Relaxed surfaces of WBe2 (P63/mmc)

Miller indices refer to the conventional cell with roughly a = 4.4 Å, c = 7.3 Å. A slab's termination, or an adsorbate's site, needn't be the most stable one. Unless it was free, the lattice is the bulk crystal's, which may come from another functional.

A (0001) slab with H2O added as an adsorbate (Be48H2OW24), relaxed in r2SCAN with the first 36 atoms held:
75
Lattice="0 7.692 0 -6.6614 3.846 0 0 0 27.9778" pbc="T T F"
Be 0 1.251 6.287
Be -5.578 3.22 6.287
Be -3.304 3.22 6.287
Be -1.137 3.22 6.287
Be -2.22 5.097 6.287
Be -5.524 7.066 6.287
Be -3.358 7.066 6.287
Be -1.083 7.066 6.287
Be -4.441 8.943 6.287
W -2.22 1.282 7.46
W -4.441 5.128 7.46
W 0 5.128 7.46
Be 0 0 8.006
Be -2.22 3.846 8.006
Be -4.441 7.692 8.006
W -4.441 2.564 8.382
W 0 2.564 8.382
W -2.22 6.41 8.382
Be -1.134 0.655 9.771
Be -2.22 2.537 9.771
Be -5.527 4.501 9.771
Be -3.354 4.501 9.771
Be -1.086 4.501 9.771
Be -4.441 6.383 9.771
Be 0 6.383 9.771
Be -5.575 8.347 9.771
Be -3.307 8.347 9.771
W -4.441 2.564 11.138
W 0 2.564 11.138
W -2.22 6.41 11.138
Be 0 0 11.597
Be -2.22 3.846 11.597
Be -4.441 7.692 11.597
W -2.22 1.282 12.055
W -4.441 5.128 12.055
W 0 5.128 12.055
Be -0.001 1.31 13.424
Be -3.354 3.191 13.424
Be -1.087 3.192 13.425
Be -2.22 5.156 13.424
Be -5.576 7.038 13.424
Be -3.306 7.038 13.424
Be -1.134 7.038 13.425
Be -4.441 9.001 13.425
Be -5.528 10.883 13.424
W -2.22 1.282 14.793
W -4.441 5.128 14.792
W 0 5.128 14.793
Be 0 0 15.236
Be -2.22 3.846 15.234
Be -4.441 7.692 15.236
W -4.441 2.568 15.709
W -6.658 6.408 15.711
W -2.224 6.408 15.709
Be -2.221 2.521 17.079
Be -5.516 4.509 17.076
Be -3.369 4.51 17.081
Be -1.073 4.509 17.079
Be -4.442 6.369 17.076
Be 0 6.369 17.079
Be -5.586 8.357 17.08
Be -3.295 8.354 17.08
Be -1.148 8.352 17.08
W -4.438 2.577 18.411
W -6.651 6.404 18.405
W -2.229 6.402 18.41
Be -2.202 3.836 18.918
Be -4.439 7.7 18.926
Be -0.006 7.688 18.925
W -4.44 5.128 19.324
W -6.658 8.975 19.253
W -2.219 8.971 19.253
O -4.11 4.946 21.502
H -3.974 3.985 21.569
H -3.223 5.341 21.569

A (0001) slab with H2O added as an adsorbate (Be48H2OW24), relaxed in r2SCAN with the first 36 atoms held:
75
Lattice="0 7.692 0 -6.6614 3.846 0 0 0 27.9778" pbc="T T F"
W -2.22 1.282 6.219
W -4.441 5.128 6.219
W 0 5.128 6.219
Be 0 0 6.547
Be -2.22 3.846 6.547
Be -4.441 7.692 6.547
W -4.441 2.564 7.073
W 0 2.564 7.073
W -2.22 6.41 7.073
Be -1.148 0.663 8.395
Be -2.22 2.52 8.395
Be -5.513 4.509 8.395
Be -3.369 4.509 8.395
Be -1.072 4.509 8.395
Be -4.441 6.366 8.395
Be 0 6.366 8.395
Be -5.589 8.355 8.395
Be -3.293 8.355 8.395
W -4.441 2.564 9.771
W 0 2.564 9.771
W -2.22 6.41 9.771
Be 0 0 10.23
Be -2.22 3.846 10.23
Be -4.441 7.692 10.23
W -2.22 1.282 10.688
W -4.441 5.128 10.688
W 0 5.128 10.688
Be 0 1.309 12.055
Be -5.527 3.191 12.055
Be -3.354 3.191 12.055
Be -1.086 3.191 12.055
Be -2.22 5.155 12.055
Be -5.575 7.037 12.055
Be -3.307 7.037 12.055
Be -1.134 7.037 12.055
Be -4.441 9.001 12.055
W -2.22 1.281 13.427
W -4.441 5.128 13.426
W -6.661 8.974 13.427
Be -6.66 3.846 13.879
Be -2.22 3.846 13.887
Be -4.44 7.691 13.879
W -4.439 2.565 14.34
W 0 2.564 14.342
W -2.22 6.408 14.34
Be -1.141 0.662 15.704
Be -2.217 2.529 15.716
Be -5.52 4.512 15.706
Be -3.364 4.506 15.71
Be -1.078 4.502 15.716
Be -4.446 6.371 15.707
Be 0 6.368 15.705
Be -5.585 8.349 15.704
Be -3.294 8.354 15.706
W -4.44 2.563 17.081
W -0.009 2.568 17.106
W -2.218 6.41 17.081
Be -6.661 11.521 17.448
Be -2.196 3.832 17.515
Be -4.426 7.7 17.451
W -4.433 5.124 18.018
W -6.656 8.974 18.019
W -2.218 8.97 18.017
Be -6.635 5.072 19.131
Be -5.491 7.064 19.133
Be -3.333 3.222 19.162
Be -2.233 5.123 19.166
Be -3.346 7.074 19.186
Be -1.079 7.065 19.194
Be -4.435 8.943 19.195
Be -5.577 10.901 19.186
Be -1.118 3.215 19.385
O -0.93 2.938 21.147
H -1.118 2.002 21.323
H -0.065 3.153 21.522

A (0001) slab with NH3 added as an adsorbate (Be48H3NW24), relaxed in r2SCAN with the first 36 atoms held:
76
Lattice="0 7.692 0 -6.6614 3.846 0 0 0 27.9778" pbc="T T F"
Be 0 1.251 6.287
Be -5.578 3.22 6.287
Be -3.304 3.22 6.287
Be -1.137 3.22 6.287
Be -2.22 5.097 6.287
Be -5.524 7.066 6.287
Be -3.358 7.066 6.287
Be -1.083 7.066 6.287
Be -4.441 8.943 6.287
W -2.22 1.282 7.46
W -4.441 5.128 7.46
W 0 5.128 7.46
Be 0 0 8.006
Be -2.22 3.846 8.006
Be -4.441 7.692 8.006
W -4.441 2.564 8.382
W 0 2.564 8.382
W -2.22 6.41 8.382
Be -1.134 0.655 9.771
Be -2.22 2.537 9.771
Be -5.527 4.501 9.771
Be -3.354 4.501 9.771
Be -1.086 4.501 9.771
Be -4.441 6.383 9.771
Be 0 6.383 9.771
Be -5.575 8.347 9.771
Be -3.307 8.347 9.771
W -4.441 2.564 11.138
W 0 2.564 11.138
W -2.22 6.41 11.138
Be 0 0 11.597
Be -2.22 3.846 11.597
Be -4.441 7.692 11.597
W -2.22 1.282 12.055
W -4.441 5.128 12.055
W 0 5.128 12.055
Be -5.528 3.192 13.425
Be -3.355 3.192 13.424
Be -1.086 3.192 13.424
Be -6.661 5.156 13.424
Be -2.22 5.155 13.425
Be -5.574 7.038 13.425
Be -3.307 7.036 13.424
Be -1.134 7.036 13.424
Be -4.442 9.002 13.424
W -2.22 1.282 14.792
W -4.441 5.128 14.793
W 0 5.128 14.793
Be 0 0 15.235
Be -2.22 3.846 15.235
Be -4.441 7.692 15.235
W -4.437 2.562 15.71
W -0.004 2.562 15.71
W -2.22 6.414 15.71
Be -1.145 0.661 17.074
Be -2.221 2.524 17.074
Be -5.514 4.507 17.079
Be -3.367 4.509 17.079
Be -1.074 4.509 17.079
Be -4.442 6.368 17.079
Be -5.589 8.353 17.079
Be -3.296 8.353 17.074
Be -6.66 10.214 17.079
W -4.428 2.557 18.41
W -0.013 2.557 18.41
W -2.22 6.425 18.41
Be -6.65 3.839 18.924
Be -2.22 3.86 18.924
Be -4.452 7.685 18.924
W -4.441 5.128 19.25
W 0 5.128 19.25
W -2.22 1.282 19.331
N -2.218 1.284 21.554
H -2.187 2.239 21.891
H -3.06 8.525 21.894
H -1.406 8.472 21.891
